Relaxed crystal structures

Be3Ga2Si6O18 (P6/mcc), relaxed in r2SCAN:
{"group": "P6/mcc", "cell": {"a": 9.338, "c": 9.203}, "sites": [["Ga", "4c", "1/3", "2/3", 0.25], ["Be", "6f", 0.5, 0, 0.25], ["Si", "12l", 0.3831, 0.1107, 0], ["O", "12l", 0.3091, 0.2327, 0], ["O", "24m", 0.4929, 0.1389, 0.1453]]}

K2HfSi3O9 (P63/m), relaxed in PBEsol:
{"group": "P6_3/m", "cell": {"a": 6.908, "c": 10.218}, "sites": [["K", "4f", "1/3", "2/3", 0.0546], ["Hf", "2b", 0, 0, 0], ["Si", "6h", 0.3841, 0.2605, 0.25], ["O", "6h", 0.4828, 0.0865, 0.25], ["O", "12i", 0.2531, 0.2383, 0.1156]]}

Be3In2Si6O18 (P6/mcc), relaxed in r2SCAN:
{"group": "P6/mcc", "cell": {"a": 9.654, "c": 9.127}, "sites": [["In", "4c", "1/3", "2/3", 0.25], ["Be", "6f", 0.5, 0, 0.25], ["Si", "12l", 0.3699, 0.0965, 0], ["O", "12l", 0.3048, 0.221, 0], ["O", "24m", 0.4784, 0.1248, 0.1451]]}

Be3Sc2Si6O18 (P6/mcc), relaxed in PBEsol:
{"group": "P6/mcc", "cell": {"a": 9.565, "c": 9.209}, "sites": [["Sc", "4c", "1/3", "2/3", 0.25], ["Be", "6f", 0.5, 0, 0.25], ["Si", "12l", 0.374, 0.0989, 0], ["O", "12l", 0.3058, 0.2229, 0], ["O", "24m", 0.4845, 0.1298, 0.1445]]}

Be3GaAlSi6O18 (P-31c), relaxed in r2SCAN:
{"group": "P-31c", "cell": {"a": 9.274, "c": 9.206}, "sites": [["Al", "2c", "1/3", "2/3", 0.25], ["Ga", "2d", "2/3", "1/3", 0.25], ["Be", "6h", 0.4979, 0.5021, 0.25], ["Si", "12i", 0.3855, 0.1132, -0.0009], ["O", "12i", 0.3098, 0.2346, 0.0049], ["O", "12i", 0.4934, 0.1368, 0.1451], ["O", "12i", 0.4985, 0.1473, 0.8545]]}

Be3Ga2Si6O18 (P6/mcc), relaxed in PBEsol:
{"group": "P6/mcc", "cell": {"a": 9.364, "c": 9.232}, "sites": [["Ga", "4c", "1/3", "2/3", 0.25], ["Be", "6f", 0.5, 0, 0.25], ["Si", "12l", 0.3834, 0.1107, 0], ["O", "12l", 0.309, 0.2325, 0], ["O", "24m", 0.493, 0.1388, 0.1458]]}

Be3Ga2Si6O18 (C222), relaxed in r2SCAN:
{"group": "C222", "cell": {"a": 15.002, "b": 8.964, "c": 5.548}, "sites": [["Be", "2a", 0, 0, 0], ["Be", "4e", 0.1612, 0, 0], ["Ga", "4e", 0.343, 0, 0], ["Si", "4k", 0.25, 0.25, 0.3137], ["Si", "8l", 0.9158, 0.2355, 0.3276], ["O", "8l", 0.9159, 0.0892, 0.1503], ["O", "8l", 0.245, 0.1015, 0.1417], ["O", "8l", 0.5869, 0.1153, 0.174], ["O", "8l", 0.1657, 0.2376, 0.4838], ["O", "4h", 0, 0.7774, 0.5]]}

Be3Ga2Si6O18 (C2), relaxed in r2SCAN:
{"group": "C2", "cell": {"a": 9.012, "b": 14.067, "c": 5.363, "beta": 90.78}, "sites": [["Be", "2a", 0, 0, 0], ["Be", "2a", 0, 0.1651, 0], ["Be", "2a", 0, 0.8342, 0], ["Ga", "2a", 0, 0.3513, 0], ["Ga", "2a", 0, 0.6455, 0], ["Si", "4c", 0.2551, 0.2693, 0.3203], ["Si", "4c", 0.2366, 0.9348, 0.3353], ["Si", "4c", 0.2684, 0.602, 0.3327], ["O", "4c", 0.0947, 0.9147, 0.1505], ["O", "4c", 0.1079, 0.2483, 0.1461], ["O", "4c", 0.1212, 0.5742, 0.1818], ["O", "4c", 0.9142, 0.0857, 0.1619], ["O", "4c", 0.9052, 0.7496, 0.1597], ["O", "4c", 0.8918, 0.4126, 0.215], ["O", "4c", 0.2418, 0.2133, 0.5817], ["O", "4c", 0.2297, 0.8801, 0.605], ["O", "4c", 0.2787, 0.5464, 0.5958]]}
